Crystal record: HfZr3Ni2 (P4mm)

HfZr3Ni2 was modelled from HfZr3Au2 (P4mm; itself a constructed crystal) by replacing Au by Cu, then replacing Cu by Ni.

How was it computed?
r2SCAN: meta-GGA DFT (our DFT code), gave the structure
HSE06: hybrid DFT (our DFT code), relaxed for itself
PBEsol: plane-wave DFT (our DFT code), relaxed for itself
PET-OMat-S: machine-learned potential, relaxed for itself

Computing times, on virtual CPUs of a shared AMD EPYC server
Method | k-points | One run
r2SCAN (our DFT code) | 11×11×3 | 48 s on 1 CPU
PBEsol (our DFT code) | 11×11×3 | 24 s on 1 CPU
r2SCAN+rVV10 (our DFT code) | 11×11×3 | 82 s on 1 CPU
mBEEF (VASP) | 11×11×3 | not given
HSE06 (our DFT code) | 9×9×3 | 49 s on 4 CPUs
PET-OMat-S | n/a | under 1 s on 1 CPU
One run is the wall time to compute the 6-atom cell from scratch, at fixed geometry with those k-points, plus any analysis of its bands, orbitals and charges, which differs between methods.

The properties listed below are for a state with no moment on Ni. HSE06 tends to make a metal's bands too wide and its moments too large, so a GGA is often nearer to measurement. The density of states is a broadened average over interpolated bands, and can be 20% or more from the value at the Fermi level itself.

Where are the atoms?
The crystal is tetragonal (P4mm). Its primitive cell in fractional coordinates:
a, b, c = 3.212, 3.212, 10.653 Å; α, β, γ = 90°, 90°, 90°
Zr 0 0 0.3096
Zr 0.5 0.5 0.5099
Zr 0.5 0.5 0.8136
Hf 0 0 0.0102
Ni 0 0 0.6592
Ni 0.5 0.5 0.1539

What is known of its stability?
At 0 K, r2SCAN finds no imaginary vibration at the zone centre.

What does the calculation predict?
Property | Method and value
Formation energy (eV/atom) | r2SCAN gives −0.254, HSE06 gives −0.240, PBEsol gives −0.284, PET-OMat-S gives −0.282
Volume per atom (Å³) | r2SCAN gives 18.31, HSE06 gives 18.34, PBEsol gives 17.79, PET-OMat-S gives 18.39
Bulk modulus (GPa) | HSE06 gives 128, PBEsol gives 134, PET-OMat-S gives 117
Density of states at E_F (states/eV per atom) | r2SCAN gives 0.82, HSE06 gives 0.61, PBEsol gives 0.88
Shear modulus (GPa) | PBEsol gives 49, PET-OMat-S gives 37
Debye temperature from elasticity (K) | PBEsol gives 302, PET-OMat-S gives 263
Highest phonon at Γ (cm⁻¹) | r2SCAN gives 223, HSE06 gives 226, PBEsol gives 222, PET-OMat-S gives 209

It has no band gap in r2SCAN, and the states at the Fermi level are mainly Zr d and Ni d. It has none in HSE06 either.